Relaxed structures: P42/mnm MoO2(100) on P63mc AlN(10-10)

7 cells of MoO2(100) on 6 of AlN(10-10), with [010] along [0001]; the film is strained by +1.2% and −1.7% in the plane and −0.1% along its normal. The learned potential PET-MAD placed the film on the substrate, for up to three pairs of terminations. DFT then relaxed up to 6 Å on each side of the interface, with the rest of the substrate held and the rest of the film rigid, and the same atoms of each slab alone.

The interface (84 Al, 35 Mo, 84 N and 70 O atoms), relaxed in r2SCAN+rVV10:
273
Lattice="0 4.9718 0 -18.6094 0 0 0 0 43.2" pbc="T T F"
N -15.509 3.088 6.521
N -12.408 3.088 6.521
N -9.306 3.088 6.521
N -6.205 3.088 6.521
N -3.103 3.088 6.521
N -0.002 3.088 6.521
Al -15.511 4.838 6.718
Al -12.409 4.838 6.718
Al -9.308 4.838 6.718
Al -6.206 4.838 6.718
Al -3.104 4.838 6.718
Al -0.003 4.838 6.718
Al -17.059 2.504 7.288
Al -13.958 2.504 7.288
Al -10.856 2.504 7.288
Al -7.755 2.504 7.288
Al -4.653 2.504 7.288
Al -1.552 2.504 7.288
N -17.061 0.605 7.351
N -13.96 0.605 7.351
N -10.858 0.605 7.351
N -7.756 0.605 7.351
N -4.655 0.605 7.351
N -1.553 0.605 7.351
N -17.06 3.065 9.161
N -13.958 3.065 9.161
N -10.857 3.065 9.161
N -7.755 3.065 9.161
N -4.654 3.065 9.161
N -1.552 3.065 9.161
Al -17.06 4.949 9.197
Al -13.958 4.949 9.197
Al -10.857 4.949 9.197
Al -7.755 4.949 9.197
Al -4.654 4.949 9.197
Al -1.552 4.949 9.197
N -15.509 0.586 10.047
N -12.408 0.586 10.047
N -9.306 0.586 10.047
N -6.205 0.586 10.047
N -3.103 0.586 10.047
N -0.002 0.586 10.047
Al -15.509 2.49 10.043
Al -12.407 2.49 10.043
Al -9.306 2.49 10.043
Al -6.204 2.49 10.043
Al -3.103 2.49 10.043
Al -0.001 2.49 10.043
N -15.508 3.066 11.842
N -12.406 3.066 11.842
N -9.305 3.066 11.842
N -6.203 3.066 11.842
N -3.102 3.066 11.842
N 0 3.066 11.842
Al -15.508 4.963 11.842
Al -12.406 4.963 11.842
Al -9.305 4.963 11.842
Al -6.203 4.963 11.842
Al -3.102 4.963 11.842
Al 0 4.963 11.842
N -17.059 0.58 12.737
N -13.957 0.58 12.737
N -10.855 0.58 12.737
N -7.754 0.58 12.737
N -4.652 0.58 12.737
N -1.551 0.58 12.737
Al -17.059 2.478 12.737
Al -13.957 2.478 12.737
Al -10.855 2.478 12.737
Al -7.754 2.478 12.737
Al -4.652 2.478 12.737
Al -1.551 2.478 12.737
N -17.059 3.066 14.528
N -13.957 3.066 14.528
N -10.855 3.066 14.528
N -7.754 3.066 14.528
N -4.652 3.066 14.528
N -1.551 3.066 14.528
Al -17.059 4.963 14.528
Al -13.957 4.963 14.528
Al -10.855 4.963 14.528
Al -7.754 4.963 14.528
Al -4.652 4.963 14.528
Al -1.551 4.963 14.528
N -15.508 0.58 15.423
N -12.406 0.58 15.423
N -9.305 0.58 15.423
N -6.203 0.58 15.423
N -3.102 0.58 15.423
N 0 0.58 15.423
Al -15.508 2.478 15.423
Al -12.406 2.478 15.423
Al -9.305 2.478 15.423
Al -6.203 2.478 15.423
Al -3.102 2.478 15.423
Al 0 2.478 15.423
N -15.508 3.066 17.214
N -12.406 3.066 17.214
N -9.305 3.066 17.214
N -6.203 3.066 17.214
N -3.102 3.066 17.214
N 0 3.066 17.214
Al -15.508 4.963 17.214
Al -12.406 4.963 17.214
Al -9.305 4.963 17.214
Al -6.203 4.963 17.214
Al -3.102 4.963 17.214
Al 0 4.963 17.214
N -17.059 0.58 18.109
N -13.957 0.58 18.109
N -10.855 0.58 18.109
N -7.754 0.58 18.109
N -4.652 0.58 18.109
N -1.551 0.58 18.109
Al -17.059 2.478 18.109
Al -13.957 2.478 18.109
Al -10.855 2.478 18.109
Al -7.754 2.478 18.109
Al -4.652 2.478 18.109
Al -1.551 2.478 18.109
Al -7.744 0.006 19.911
Al -4.656 0.008 19.912
N -17.057 3.058 19.886
N -13.961 3.058 19.886
N -10.86 3.063 19.887
N -7.755 3.085 19.877
N -4.651 3.087 19.881
N -1.552 3.066 19.89
Al -17.068 4.954 19.911
Al -13.951 4.954 19.912
Al -10.843 4.962 19.922
Al -1.565 4.965 19.922
N -15.512 0.564 20.824
N -12.406 0.566 20.846
N -9.288 0.588 20.829
N -6.199 0.626 20.814
N -3.114 0.593 20.838
N -0.004 0.571 20.843
Al -15.508 2.463 20.77
Al -12.41 2.467 20.767
Al -9.294 2.486 20.769
Al -6.204 2.521 20.779
Al -3.116 2.492 20.785
Al -0.001 2.471 20.766
N -18.579 3.049 22.53
N -15.506 3.037 22.542
N -12.437 3.039 22.534
N -9.321 3.079 22.523
N -3.098 3.09 22.542
N -6.221 3.162 22.513
Al -6.197 0.09 22.631
Al -15.515 4.934 22.618
Al -9.242 0.014 22.653
Al -3.155 0.027 22.661
Al -12.393 4.941 22.663
Al -0.012 4.949 22.659
Al -17.043 2.443 23.442
Al -10.867 2.459 23.407
Al -1.534 2.494 23.443
Al -13.969 2.449 23.451
Al -7.767 2.598 23.543
N -17.059 0.564 23.648
N -13.987 0.571 23.637
N -10.782 0.584 23.583
N -1.61 0.604 23.597
N -7.685 0.686 23.647
Al -4.675 2.64 23.609
N -4.689 0.7 23.653
O -11.385 3.236 24.924
O -6.016 3.343 24.896
O -0.855 3.255 24.932
O -8.682 3.517 24.904
O -3.499 3.577 24.921
O -16.776 3.256 24.985
O -14.058 3.293 24.999
Mo -15.44 4.693 25.544
Mo -10.299 4.71 25.601
Mo -7.324 4.776 25.613
Mo -4.897 4.809 25.6
Mo -1.922 4.761 25.563
Mo -12.706 4.547 25.787
Mo -18.062 4.557 25.765
O -8.799 0.923 26.478
O -3.393 0.934 26.491
O -16.716 0.868 26.616
O -14.1 0.851 26.598
O -11.443 0.952 26.637
O -0.76 0.959 26.626
O -6.117 1.085 26.586
O -15.405 3.495 27.08
O -10.091 3.491 27.14
O -2.104 3.522 27.142
O -18.093 3.372 27.226
O -12.706 3.371 27.234
O -7.411 3.492 27.155
O -4.78 3.477 27.2
Mo -8.777 2.28 28.028
Mo -3.382 2.292 28.033
Mo -16.632 2.246 28.076
Mo -14.178 2.239 28.066
Mo -11.287 2.24 28.109
Mo -0.919 2.248 28.095
Mo -6.118 2.296 28.086
O -10.059 1.092 29.132
O -7.416 1.127 29.111
O -4.784 1.141 29.098
O -2.136 1.091 29.131
O -18.062 1.178 29.097
O -12.74 1.173 29.098
O -15.403 1.113 29.155
O -16.717 3.613 29.49
O -14.088 3.61 29.487
O -11.4 3.592 29.524
O -8.757 3.596 29.502
O -6.104 3.599 29.535
O -3.432 3.594 29.515
O -0.794 3.601 29.526
Mo -18.061 4.728 30.516
Mo -15.402 4.728 30.516
Mo -12.744 4.728 30.516
Mo -10.085 4.728 30.516
Mo -7.427 4.728 30.516
Mo -4.768 4.728 30.516
Mo -2.11 4.728 30.516
O -16.731 0.837 31.621
O -14.072 0.837 31.621
O -11.414 0.837 31.621
O -8.755 0.837 31.621
O -6.097 0.837 31.621
O -3.438 0.837 31.621
O -0.78 0.837 31.621
O -18.061 3.328 31.913
O -15.403 3.328 31.913
O -12.744 3.328 31.913
O -10.086 3.328 31.913
O -7.427 3.328 31.913
O -4.769 3.328 31.913
O -2.11 3.328 31.913
Mo -16.732 2.228 32.93
Mo -14.074 2.228 32.93
Mo -11.415 2.228 32.93
Mo -8.757 2.228 32.93
Mo -6.098 2.228 32.93
Mo -3.44 2.228 32.93
Mo -0.781 2.228 32.93
O -18.06 1.173 34.119
O -15.402 1.173 34.119
O -12.743 1.173 34.119
O -10.085 1.173 34.119
O -7.426 1.173 34.119
O -4.768 1.173 34.119
O -2.109 1.173 34.119
O -16.733 3.581 34.463
O -14.074 3.581 34.463
O -11.416 3.581 34.463
O -8.757 3.581 34.463
O -6.099 3.581 34.463
O -3.44 3.581 34.463
O -0.782 3.581 34.463
Mo -18.065 4.749 35.34
Mo -15.406 4.749 35.34
Mo -12.748 4.749 35.34
Mo -10.089 4.749 35.34
Mo -7.431 4.749 35.34
Mo -4.772 4.749 35.34
Mo -2.114 4.749 35.34
O -16.737 4.897 36.702
O -14.079 4.897 36.702
O -11.42 4.897 36.702
O -8.761 4.897 36.702
O -6.103 4.897 36.702
O -3.445 4.897 36.702
O -0.786 4.897 36.702

The strained slab of P42/mnm MoO2(100) alone (35 Mo and 70 O atoms), relaxed in r2SCAN+rVV10:
105
Lattice="0 4.9718 0 -18.6094 0 0 0 0 25.6" pbc="T T F"
O -0.805 4.432 6.712
O -16.774 4.508 6.663
O -14.073 4.464 6.699
O -11.468 4.482 6.693
O -8.757 4.479 6.692
O -6.151 4.457 6.702
O -3.452 4.509 6.659
Mo -15.437 4.785 8.008
Mo -10.113 4.783 8.009
Mo -4.787 4.784 8.01
Mo -2.147 4.763 8.043
Mo -12.773 4.746 8.083
Mo -7.452 4.746 8.082
Mo -18.078 4.759 8.05
O -0.808 1.049 8.787
O -16.755 1.074 8.768
O -14.11 1.058 8.78
O -11.437 1.064 8.772
O -8.789 1.065 8.771
O -6.115 1.058 8.78
O -3.468 1.075 8.768
O -18.083 3.401 9.291
O -12.774 3.364 9.325
O -7.45 3.366 9.322
O -2.142 3.411 9.286
O -15.443 3.459 9.276
O -10.111 3.464 9.277
O -4.779 3.455 9.275
Mo -16.699 2.291 10.416
Mo -14.211 2.297 10.416
Mo -11.332 2.296 10.415
Mo -8.887 2.294 10.415
Mo -6.019 2.297 10.416
Mo -3.51 2.29 10.416
Mo -0.82 2.293 10.423
O -15.436 1.127 11.433
O -10.112 1.126 11.439
O -4.788 1.13 11.431
O -18.084 1.16 11.399
O -12.771 1.197 11.372
O -7.451 1.193 11.374
O -2.14 1.153 11.407
O -16.755 3.64 11.776
O -14.111 3.643 11.767
O -11.431 3.645 11.769
O -8.792 3.645 11.769
O -6.113 3.644 11.764
O -3.468 3.641 11.777
O -0.809 3.64 11.761
Mo -18.088 4.756 12.831
Mo -15.429 4.756 12.831
Mo -12.771 4.756 12.831
Mo -10.112 4.756 12.831
Mo -7.454 4.756 12.831
Mo -4.795 4.756 12.831
Mo -2.137 4.756 12.831
O -16.758 0.864 13.937
O -14.099 0.864 13.937
O -11.441 0.864 13.937
O -8.782 0.864 13.937
O -6.124 0.864 13.937
O -3.465 0.864 13.937
O -0.807 0.864 13.937
O -18.088 3.356 14.229
O -15.43 3.356 14.229
O -12.771 3.356 14.229
O -10.113 3.356 14.229
O -7.454 3.356 14.229
O -4.796 3.356 14.229
O -2.137 3.356 14.229
Mo -16.759 2.256 15.246
Mo -14.101 2.256 15.246
Mo -11.442 2.256 15.246
Mo -8.784 2.256 15.246
Mo -6.125 2.256 15.246
Mo -3.467 2.256 15.246
Mo -0.808 2.256 15.246
O -18.087 1.2 16.435
O -15.429 1.2 16.435
O -12.77 1.2 16.435
O -10.112 1.2 16.435
O -7.453 1.2 16.435
O -4.795 1.2 16.435
O -2.136 1.2 16.435
O -16.76 3.608 16.779
O -14.101 3.608 16.779
O -11.443 3.608 16.779
O -8.784 3.608 16.779
O -6.126 3.608 16.779
O -3.467 3.608 16.779
O -0.809 3.608 16.779
Mo -18.092 4.777 17.656
Mo -15.433 4.777 17.656
Mo -12.775 4.777 17.656
Mo -10.116 4.777 17.656
Mo -7.458 4.777 17.656
Mo -4.799 4.777 17.656
Mo -2.141 4.777 17.656
O -16.764 4.925 19.017
O -14.105 4.925 19.017
O -11.447 4.925 19.017
O -8.788 4.925 19.017
O -6.13 4.925 19.017
O -3.471 4.925 19.017
O -0.813 4.925 19.017
